Relaxed surfaces of InTa8W6Si14N35 (P-6)

Miller indices refer to the conventional cell with roughly a = 7.7 Å, c = 15.0 Å. A slab's termination, or an adsorbate's site, needn't be the most stable one. Unless it was free, the lattice is the bulk crystal's, which may come from another functional.

A (10-10) slab (2 In, 70 N, 28 Si, 16 Ta and 12 W atoms), relaxed in PBEsol with the first 51 atoms held:
128
Lattice="7.704 0 0 0 15.0624 0 0 0 27.9244" pbc="T T F"
N 4.385 0 11.561
N 4.382 2.673 11.555
Si 4.401 4.383 11.565
Si 4.401 10.679 11.565
N 4.382 12.39 11.555
N 2.754 4.939 11.903
N 2.754 10.123 11.903
Ta 1.099 1.427 12.216
Ta 1.099 13.636 12.216
N 7.144 0 12.536
Si 7.155 4.397 12.53
Si 7.155 10.666 12.53
N 7.139 2.675 12.558
N 7.139 12.387 12.558
N 5.492 4.939 12.841
N 5.492 10.123 12.841
Ta 3.852 1.424 13.163
In 3.852 7.531 13.163
Ta 3.852 13.639 13.163
N 2.198 0 13.502
N 2.194 2.673 13.508
Si 2.193 4.383 13.486
Si 2.193 10.679 13.486
N 2.194 12.39 13.508
N 0.55 4.925 13.803
N 0.55 10.137 13.803
W 6.609 1.408 14.122
W 6.609 13.655 14.122
N 4.973 0 14.426
N 4.98 2.673 14.426
Si 4.961 4.383 14.438
Si 4.961 10.679 14.438
N 4.98 12.39 14.426
N 3.31 4.939 14.744
N 3.31 10.123 14.744
W 1.643 1.408 15.071
W 1.643 13.655 15.071
N 0 0 15.387
N 0 2.657 15.387
Si 0 4.407 15.387
Si 0 10.656 15.387
N 0 12.405 15.387
N 6.057 4.925 15.702
N 6.057 10.137 15.702
Ta 4.409 1.427 16.02
Ta 4.409 13.636 16.02
N 2.749 0 16.328
N 2.732 2.675 16.312
Si 2.748 4.397 16.34
Si 2.748 10.666 16.34
N 2.732 12.387 16.312
N 1.307 2.634 7.53
N 1.307 12.428 7.53
W 2.818 1.378 7.555
W 2.818 13.684 7.555
N 1.401 0 7.832
Si 0.985 4.225 8.037
Si 0.985 10.838 8.037
N 7.222 4.935 8.121
N 7.222 10.128 8.121
W 5.436 1.362 8.509
W 5.436 13.701 8.509
N 3.913 2.674 8.643
Si 3.894 4.495 8.629
Si 3.894 10.568 8.629
N 3.913 12.388 8.643
N 3.89 0 8.76
N 2.218 4.881 9.07
N 2.218 10.181 9.07
Ta 0.586 1.431 9.246
Ta 0.586 13.631 9.246
N 6.692 0 9.643
N 6.608 2.659 9.564
Si 6.604 4.449 9.597
Si 6.604 10.614 9.597
N 6.608 12.403 9.564
N 4.957 4.904 10.004
N 4.957 10.158 10.004
W 3.303 1.417 10.306
W 3.303 13.645 10.306
N 1.663 0 10.61
N 1.67 2.657 10.596
Si 1.639 4.413 10.645
Si 1.639 10.649 10.645
N 1.67 12.405 10.596
N 7.692 4.87 10.961
N 7.692 10.192 10.961
Ta 6.069 1.428 11.234
Ta 6.069 13.634 11.234
N 1.091 4.878 16.626
N 1.091 10.184 16.626
W 7.185 1.405 16.99
W 7.185 13.658 16.99
N 5.552 0 17.264
N 5.548 2.643 17.311
Si 5.483 4.417 17.271
Si 5.483 10.646 17.271
N 5.548 12.419 17.311
N 3.852 4.878 17.562
N 3.852 10.185 17.562
Ta 2.278 1.446 17.97
Ta 2.278 13.617 17.97
N 0.578 0 18.257
N 0.558 2.657 18.302
Si 0.601 4.467 18.293
Si 0.601 10.596 18.293
N 0.558 12.405 18.302
N 6.616 4.912 18.512
N 6.616 10.15 18.512
Ta 4.925 1.461 18.945
Ta 4.925 13.601 18.945
N 3.431 0 18.961
N 3.319 2.677 19.181
N 3.319 12.385 19.181
Si 3.231 4.451 19.261
Si 3.231 10.611 19.261
N 1.664 5.041 19.427
N 1.664 10.022 19.427
Ta 7.542 1.492 19.811
Ta 7.542 13.57 19.811
Si 5.771 4.359 19.916
Si 5.771 10.704 19.916
N 6.184 0 19.98
N 6.179 2.752 20.278
N 4.381 5.082 20.344
N 4.381 9.98 20.344
N 6.179 12.311 20.278
In 2.557 7.531 20.359

A (11-20) slab (3 In, 105 N, 42 Si, 24 Ta and 18 W atoms), relaxed in PBEsol with the first 82 atoms held:
192
Lattice="13.3438 0 0 0 15.0624 0 0 0 27.018" pbc="T T F"
N 2.538 0 11.322
W 11.436 1.408 11.302
N 2.544 2.675 11.344
Si 2.545 4.397 11.312
N 6.993 4.939 11.299
N 6.993 10.123 11.299
Si 2.545 10.666 11.312
N 2.544 12.387 11.344
W 11.436 13.655 11.302
N 13.005 0 11.857
Ta 8.583 1.427 11.855
N 12.999 2.673 11.853
Si 13.02 4.383 11.852
N 4.132 4.925 11.864
N 4.132 10.137 11.864
Si 13.02 10.679 11.852
N 12.999 12.39 11.853
Ta 8.583 13.636 11.855
N 10.179 0 12.408
W 5.713 1.408 12.416
N 10.195 2.675 12.391
Si 10.167 4.397 12.407
N 1.26 4.939 12.413
N 1.26 10.123 12.413
Si 10.167 10.666 12.407
N 10.195 12.387 12.391
W 5.713 13.655 12.416
N 7.277 2.675 12.946
N 7.277 12.387 12.946
N 7.299 0 12.952
W 2.867 1.408 12.963
Si 7.304 4.397 12.962
N 11.762 4.939 12.969
N 11.762 10.123 12.969
Si 7.304 10.666 12.962
W 2.867 13.655 12.963
N 4.448 0 13.511
Ta 0 1.424 13.511
N 4.448 2.657 13.511
Si 4.448 4.407 13.511
N 8.896 4.901 13.511
In 0 7.531 13.511
N 8.896 10.162 13.511
Si 4.448 10.656 13.511
N 4.448 12.405 13.511
Ta 0 13.639 13.511
N 1.602 0 14.044
N 1.608 2.673 14.041
N 1.608 12.39 14.041
Ta 10.486 1.427 14.068
Si 1.598 4.383 14.06
N 6.032 4.925 14.061
N 6.032 10.137 14.061
Si 1.598 10.679 14.06
Ta 10.486 13.636 14.068
N 12.081 0 14.632
Ta 7.619 1.427 14.61
N 12.08 2.673 14.639
Si 12.069 4.383 14.62
N 3.179 4.925 14.608
N 3.179 10.137 14.608
Si 12.069 10.679 14.62
N 12.08 12.39 14.639
Ta 7.619 13.636 14.61
N 9.21 0 15.174
W 4.764 1.408 15.154
N 9.216 2.675 15.196
Si 9.217 4.397 15.164
N 0.321 4.939 15.151
N 0.321 10.123 15.151
Si 9.217 10.666 15.164
N 9.216 12.387 15.196
W 4.764 13.655 15.154
N 6.333 0 15.709
Ta 1.911 1.427 15.707
N 6.327 2.673 15.705
Si 6.349 4.383 15.704
N 10.804 4.925 15.716
N 10.804 10.137 15.716
Si 6.349 10.679 15.704
N 6.327 12.39 15.705
Ta 1.911 13.636 15.707
W 4.739 1.324 7.56
W 4.739 13.739 7.56
N 6.255 2.583 7.757
N 6.255 12.48 7.757
Ta 1.826 1.386 7.981
Ta 1.826 13.677 7.981
N 6.131 0 8.068
N 3.413 2.657 8.327
Si 6.401 4.168 8.315
Si 6.401 10.895 8.315
N 3.413 12.406 8.327
Si 3.354 4.455 8.431
Si 3.354 10.608 8.431
N 3.385 0 8.591
W 12.406 1.343 8.639
N 7.799 4.997 8.617
N 7.799 10.065 8.617
W 12.406 13.72 8.639
N 0.57 2.677 8.947
N 0.57 12.385 8.947
Si 0.605 4.472 9.011
Si 0.605 10.591 9.011
N 0.639 0 9.127
N 5.005 4.84 9.097
N 5.005 10.222 9.097
W 9.598 1.336 9.24
W 9.598 13.727 9.24
In 6.937 7.531 9.393
N 11.11 2.669 9.462
N 11.11 12.393 9.462
Ta 6.672 1.432 9.577
Si 11.162 4.456 9.581
Si 11.162 10.606 9.581
Ta 6.672 13.63 9.577
N 11.135 0 9.7
N 2.197 4.863 9.701
N 2.197 10.2 9.701
N 8.268 2.658 10.098
Si 8.277 4.427 10.145
Si 8.277 10.636 10.145
N 8.268 12.405 10.098
N 8.204 0 10.176
Ta 3.787 1.433 10.189
N 12.728 4.904 10.241
N 12.728 10.158 10.241
Ta 3.787 13.629 10.189
Ta 0.942 1.447 10.744
N 9.867 4.884 10.735
N 9.867 10.179 10.735
Ta 0.942 13.616 10.744
N 5.392 0 10.758
N 5.407 2.657 10.751
Si 5.392 4.415 10.776
Si 5.392 10.648 10.776
N 5.407 12.406 10.751
N 3.526 0 16.224
Si 3.519 4.422 16.237
N 7.92 4.897 16.184
N 7.92 10.165 16.184
Si 3.519 10.64 16.237
W 12.285 1.416 16.311
N 3.522 2.645 16.262
N 3.522 12.418 16.262
W 12.285 13.646 16.311
N 5.077 4.942 16.731
N 5.077 10.12 16.731
N 0.582 0 16.838
N 0.575 2.635 16.84
N 0.575 12.427 16.84
W 9.493 1.458 16.883
Si 0.555 4.438 16.87
Si 0.555 10.625 16.87
W 9.493 13.605 16.883
N 11.049 0 17.173
N 11.1 2.622 17.307
N 2.209 4.88 17.293
N 2.209 10.183 17.293
N 11.1 12.44 17.307
Ta 6.676 1.482 17.46
Si 11.136 4.492 17.466
Si 11.136 10.57 17.466
Ta 6.676 13.58 17.46
N 8.266 0 17.709
N 8.286 2.709 17.867
Si 8.329 4.523 17.903
N 12.705 4.897 17.889
N 12.705 10.165 17.889
Si 8.329 10.539 17.903
N 8.286 12.353 17.867
Ta 3.911 1.487 17.997
Ta 3.911 13.576 17.997
N 5.347 0 18.28
N 9.827 5.04 18.348
N 9.827 10.023 18.348
N 5.439 2.786 18.429
N 5.439 12.277 18.429
Ta 1.145 1.518 18.455
Si 5.419 4.583 18.477
Si 5.419 10.479 18.477
Ta 1.145 13.545 18.455
In 7.1 7.531 18.635
N 6.982 5.377 18.743
N 6.982 9.685 18.743
N 2.423 0 18.827
Si 2.849 4.388 18.819
Si 2.849 10.675 18.819
N 2.432 2.764 19.096
N 2.432 12.299 19.096
N 4.147 5.148 19.421
N 4.147 9.914 19.421

A (12-30) slab (5 In, 175 N, 70 Si, 40 Ta and 30 W atoms), relaxed in PBEsol with the first 128 atoms held:
320
Lattice="15.0624 0 0 0 20.383 0 0 0 27.5168" pbc="T T F"
N 4.939 0.011 11.661
N 10.123 0.011 11.661
N 4.939 2.906 11.671
N 10.123 2.906 11.671
N 4.901 5.824 11.661
N 10.162 5.824 11.661
N 4.925 8.74 11.66
N 10.137 8.74 11.66
N 4.925 11.644 11.658
N 10.137 11.644 11.658
N 4.939 14.554 11.651
N 10.123 14.554 11.651
N 4.925 17.47 11.665
N 10.137 17.47 11.665
Ta 1.424 1.456 12.502
In 7.531 1.456 12.502
Ta 13.639 1.456 12.502
Ta 1.427 4.367 12.508
Ta 13.636 4.367 12.508
Ta 1.427 7.286 12.499
Ta 13.636 7.286 12.499
W 1.408 10.192 12.493
W 13.655 10.192 12.493
Ta 1.427 13.098 12.498
Ta 13.636 13.098 12.498
W 1.408 16.022 12.506
W 13.655 16.022 12.506
W 1.408 18.92 12.505
W 13.655 18.92 12.505
Si 4.397 5.821 13.345
Si 10.666 5.821 13.345
Si 4.383 8.74 13.333
Si 10.679 8.74 13.333
N 0 8.756 13.335
N 2.673 8.761 13.33
N 12.39 8.761 13.33
N 0 11.635 13.342
N 2.675 11.616 13.328
Si 4.397 11.647 13.339
Si 10.666 11.647 13.339
N 12.387 11.616 13.328
N 0 14.566 13.331
N 2.675 14.587 13.322
Si 4.397 14.563 13.343
Si 10.666 14.563 13.343
N 12.387 14.587 13.322
N 0 17.471 13.342
N 2.657 17.471 13.342
Si 4.407 17.471 13.342
Si 10.656 17.471 13.342
N 12.405 17.471 13.342
N 0 20.366 13.328
N 2.673 20.36 13.326
Si 4.383 20.373 13.343
Si 10.679 20.373 13.343
N 12.39 20.36 13.326
N 0 2.908 13.364
N 2.673 2.91 13.37
Si 4.383 2.918 13.35
Si 10.679 2.918 13.35
N 12.39 2.91 13.37
N 0 5.83 13.353
N 2.675 5.827 13.376
N 12.387 5.827 13.376
N 4.939 1.45 14.173
N 10.123 1.45 14.173
N 4.925 4.366 14.187
N 10.137 4.366 14.187
N 4.939 7.291 14.183
N 10.123 7.291 14.183
N 4.939 10.186 14.192
N 10.123 10.186 14.192
N 4.901 13.103 14.183
N 10.162 13.103 14.183
N 4.925 16.019 14.182
N 10.137 16.019 14.182
N 4.925 18.924 14.18
N 10.137 18.924 14.18
W 1.408 2.919 15.028
W 13.655 2.919 15.028
W 1.408 5.817 15.027
W 13.655 5.817 15.027
Ta 1.424 8.736 15.023
In 7.531 8.736 15.023
Ta 13.639 8.736 15.023
Ta 1.427 11.647 15.03
Ta 13.636 11.647 15.03
Ta 1.427 14.565 15.021
Ta 13.636 14.565 15.021
W 1.408 17.471 15.015
W 13.655 17.471 15.015
Ta 1.427 20.378 15.019
Ta 13.636 20.378 15.019
N 2.675 1.483 15.844
N 12.387 1.483 15.844
N 0 7.263 15.85
N 2.673 7.256 15.848
N 12.39 7.256 15.848
N 0 1.463 15.853
Si 4.397 1.459 15.865
Si 10.666 1.459 15.865
N 0 4.368 15.864
N 2.657 4.368 15.864
Si 4.407 4.368 15.864
Si 10.656 4.368 15.864
N 12.405 4.368 15.864
Si 4.383 7.27 15.865
Si 10.679 7.27 15.865
N 0 10.188 15.885
N 2.673 10.189 15.892
Si 4.383 10.197 15.872
Si 10.679 10.197 15.872
N 12.39 10.189 15.892
N 0 13.109 15.875
N 2.675 13.107 15.898
Si 4.397 13.101 15.866
Si 10.666 13.101 15.866
N 12.387 13.107 15.898
N 0 16.036 15.857
N 2.673 16.041 15.852
Si 4.383 16.019 15.855
Si 10.679 16.019 15.855
N 12.39 16.041 15.852
N 0 18.914 15.863
N 2.675 18.896 15.85
Si 4.397 18.926 15.86
Si 10.666 18.926 15.86
N 12.387 18.896 15.85
Ta 1.363 7.291 7.411
Ta 13.699 7.291 7.411
Ta 1.389 18.951 7.419
Ta 13.674 18.951 7.419
W 1.339 1.49 7.523
W 13.723 1.49 7.523
W 1.313 4.291 7.509
W 13.749 4.291 7.509
Ta 1.388 10.191 7.49
Ta 13.674 10.191 7.49
Ta 1.391 13.096 7.465
Ta 13.672 13.096 7.465
In 7.531 14.491 7.512
W 1.348 16.037 7.581
W 13.715 16.037 7.581
N 2.681 5.785 7.948
N 12.381 5.785 7.948
N 2.716 14.588 7.992
N 12.347 14.588 7.992
N 2.675 0.038 8.077
N 12.388 0.038 8.077
Si 4.474 2.816 8.102
Si 10.588 2.816 8.102
Si 4.453 8.81 8.115
Si 10.609 8.81 8.115
N 2.68 17.469 8.056
N 12.382 17.469 8.056
N 2.626 2.89 8.198
N 12.437 2.89 8.198
N 2.635 8.734 8.211
N 12.428 8.734 8.211
N 2.654 11.646 8.203
Si 4.479 11.645 8.176
Si 10.584 11.645 8.176
N 12.408 11.646 8.203
Si 4.533 14.572 8.184
Si 10.529 14.572 8.184
Si 4.491 17.477 8.162
Si 10.571 17.477 8.162
Si 4.439 0.022 8.261
Si 10.624 0.022 8.261
N 0 5.881 8.268
N 0 8.734 8.306
N 0 11.634 8.313
N 0 14.495 8.309
N 0 17.552 8.309
N 0 20.351 8.282
N 0 2.901 8.356
Si 4.237 5.806 8.592
Si 10.826 5.806 8.592
N 4.878 4.328 9.129
N 10.184 4.328 9.129
N 4.864 7.29 9.12
N 10.198 7.29 9.12
N 4.887 13.11 9.147
N 10.175 13.11 9.147
N 4.895 1.452 9.191
N 10.168 1.452 9.191
N 4.864 10.199 9.161
N 10.198 10.199 9.161
N 4.876 16.029 9.16
N 10.186 16.029 9.16
N 4.855 18.935 9.152
N 10.207 18.935 9.152
Ta 1.44 0.003 9.944
Ta 13.622 0.003 9.944
Ta 1.437 5.827 9.923
Ta 13.626 5.827 9.923
W 1.408 2.912 9.974
W 13.655 2.912 9.974
W 1.407 8.739 9.956
W 13.656 8.739 9.956
W 1.412 11.64 9.962
W 13.65 11.64 9.962
Ta 1.444 14.546 9.954
Ta 13.618 14.546 9.954
Ta 1.441 17.484 9.962
Ta 13.622 17.484 9.962
N 0 1.457 10.795
N 2.657 1.473 10.804
Si 4.388 1.457 10.827
Si 10.674 1.457 10.827
N 12.406 1.473 10.804
N 2.668 4.343 10.79
Si 4.414 4.349 10.83
Si 10.649 4.349 10.83
N 12.395 4.343 10.79
N 0 4.38 10.797
N 0 7.283 10.783
N 2.663 7.313 10.782
Si 4.413 7.302 10.827
Si 10.649 7.302 10.827
N 12.399 7.313 10.782
N 0 10.192 10.798
N 2.64 10.188 10.81
Si 4.417 10.2 10.815
Si 10.646 10.2 10.815
N 12.422 10.188 10.81
N 0 13.095 10.789
N 2.667 13.075 10.786
Si 4.427 13.1 10.815
Si 10.636 13.1 10.815
N 12.396 13.075 10.786
N 0 16.012 10.817
N 2.661 16.018 10.83
Si 4.419 16.011 10.827
Si 10.644 16.011 10.827
N 12.402 16.018 10.83
N 0 18.928 10.812
N 2.666 18.933 10.837
Si 4.42 18.919 10.825
Si 10.642 18.919 10.825
N 12.397 18.933 10.837
N 4.871 0.002 16.626
N 10.191 0.002 16.626
N 4.918 2.919 16.613
N 10.144 2.919 16.613
N 4.917 5.817 16.613
N 10.145 5.817 16.613
N 4.91 8.73 16.622
N 10.152 8.73 16.622
N 4.883 11.647 16.647
N 10.179 11.647 16.647
N 4.894 14.567 16.62
N 10.169 14.567 16.62
N 4.919 17.466 16.614
N 10.143 17.466 16.614
W 1.456 4.379 17.578
W 13.607 4.379 17.578
W 1.445 10.195 17.624
W 13.617 10.195 17.624
W 1.456 13.102 17.622
W 13.606 13.102 17.622
Ta 1.511 1.534 17.689
Ta 13.551 1.534 17.689
Ta 1.484 7.23 17.654
Ta 13.578 7.23 17.654
Ta 1.478 16.011 17.662
Ta 13.585 16.011 17.662
Ta 1.52 18.882 17.726
Ta 13.542 18.882 17.726
N 0 0.019 18.104
N 0 2.973 18.195
N 0 5.792 18.181
N 0 8.756 18.158
N 0 11.664 18.194
N 0 14.512 18.175
N 0 17.47 18.211
N 2.689 0.019 18.342
N 12.374 0.019 18.342
N 2.749 3.002 18.329
N 12.314 3.002 18.329
N 2.727 5.737 18.329
N 12.336 5.737 18.329
N 2.651 8.806 18.299
N 12.411 8.806 18.299
N 2.635 11.639 18.296
N 12.427 11.639 18.296
N 2.712 14.519 18.333
N 12.351 14.519 18.333
Si 4.53 0.007 18.434
Si 10.532 0.007 18.434
Si 4.557 2.889 18.392
Si 10.506 2.889 18.392
Si 4.535 5.848 18.392
Si 10.527 5.848 18.392
Si 4.475 8.721 18.436
Si 10.587 8.721 18.436
Si 4.481 11.66 18.438
Si 10.581 11.66 18.438
Si 4.537 14.512 18.385
Si 10.525 14.512 18.385
N 2.776 17.431 18.366
N 12.286 17.431 18.366
Si 4.58 17.504 18.386
Si 10.483 17.504 18.386
In 7.531 4.363 18.916
N 5.372 16.001 18.949
In 7.531 15.962 18.898
N 9.69 16.001 18.949
N 5.382 4.373 18.95
N 9.681 4.373 18.95
N 5.03 7.276 19.046
N 10.032 7.276 19.046
N 5.089 18.931 19.049
N 9.973 18.931 19.049
N 5.069 1.467 19.054
N 9.993 1.467 19.054
N 4.899 10.188 19.106
N 10.163 10.188 19.106
N 5.049 13.1 19.07
N 10.013 13.1 19.07
